Relaxed structures: Fm-3m Rh(111) on P4/mmm MnIr(101)

4 cells of Rh(111) on 1 of MnIr(101), with [10-1] along [1-1-1]; the film is strained by +1.7% and −2.8% in the plane and +0.5% along its normal. The learned potential PET-MAD placed the film on the substrate, for up to three pairs of terminations. DFT then relaxed up to 6 Å on each side of the interface, with the rest of the substrate held and the rest of the film rigid, and the same atoms of each slab alone.

The interface (Ir12Mn12Rh24), relaxed in r2SCAN+rVV10:
48
Lattice="5.2759 0 0 2.454 4.6704 0 0 0 38.4" pbc="T T F"
Mn 0.675 0.408 7.245
Ir 3.313 0.408 7.245
Ir 1.902 2.743 7.245
Mn 4.54 2.743 7.245
Mn 2.086 1.26 9.419
Ir 4.724 1.26 9.419
Ir 3.313 3.596 9.419
Mn 5.951 3.596 9.419
Mn 3.497 2.113 11.593
Ir 6.135 2.113 11.593
Ir 4.724 4.448 11.593
Mn 7.362 4.448 11.593
Mn 1.058 0.639 13.762
Ir 3.698 0.641 13.76
Ir 2.287 2.976 13.76
Mn 4.923 2.974 13.762
Mn 2.479 1.498 15.936
Ir 5.117 1.498 15.932
Ir 3.706 3.833 15.932
Mn 6.344 3.833 15.936
Mn 0.009 0.006 18.094
Ir 2.644 0.004 18.097
Ir 1.233 2.339 18.097
Mn 3.874 2.341 18.094
Rh 2.56 1.548 20.27
Rh 5.199 1.549 20.284
Rh 3.788 3.884 20.284
Rh 6.425 3.883 20.27
Rh 2.637 0.001 22.488
Rh 3.859 2.333 22.473
Rh 6.502 2.336 22.488
Rh 7.724 4.668 22.473
Rh 1.302 0.789 24.665
Rh 3.942 0.79 24.659
Rh 2.531 3.125 24.659
Rh 5.168 3.124 24.665
Rh 2.611 1.58 26.863
Rh 5.249 1.58 26.863
Rh 3.838 3.915 26.863
Rh 6.476 3.915 26.863
Rh 0.06 0.036 29.033
Rh 2.698 0.036 29.033
Rh 1.288 2.371 29.033
Rh 3.925 2.371 29.033
Rh 1.369 0.826 31.181
Rh 4.007 0.826 31.181
Rh 2.596 3.161 31.181
Rh 5.234 3.161 31.181

The strained slab of Fm-3m Rh(111) alone (Rh24), relaxed in r2SCAN+rVV10:
24
Lattice="5.2759 0 0 2.454 4.6704 0 0 0 24" pbc="T T F"
Rh 2.553 1.543 6.579
Rh 5.191 1.542 6.578
Rh 3.779 3.88 6.58
Rh 6.417 3.878 6.579
Rh 2.637 0.002 8.728
Rh 5.275 0.001 8.727
Rh 3.864 2.337 8.726
Rh 6.502 2.336 8.727
Rh 1.309 0.795 10.898
Rh 3.947 0.795 10.897
Rh 2.537 3.13 10.896
Rh 5.175 3.13 10.897
Rh 2.618 1.587 13.103
Rh 5.256 1.587 13.103
Rh 3.845 3.922 13.103
Rh 6.483 3.922 13.103
Rh 0.067 0.043 15.274
Rh 2.705 0.043 15.274
Rh 1.294 2.378 15.274
Rh 3.932 2.378 15.274
Rh 1.376 0.832 17.422
Rh 4.013 0.832 17.422
Rh 2.603 3.168 17.422
Rh 5.24 3.168 17.422
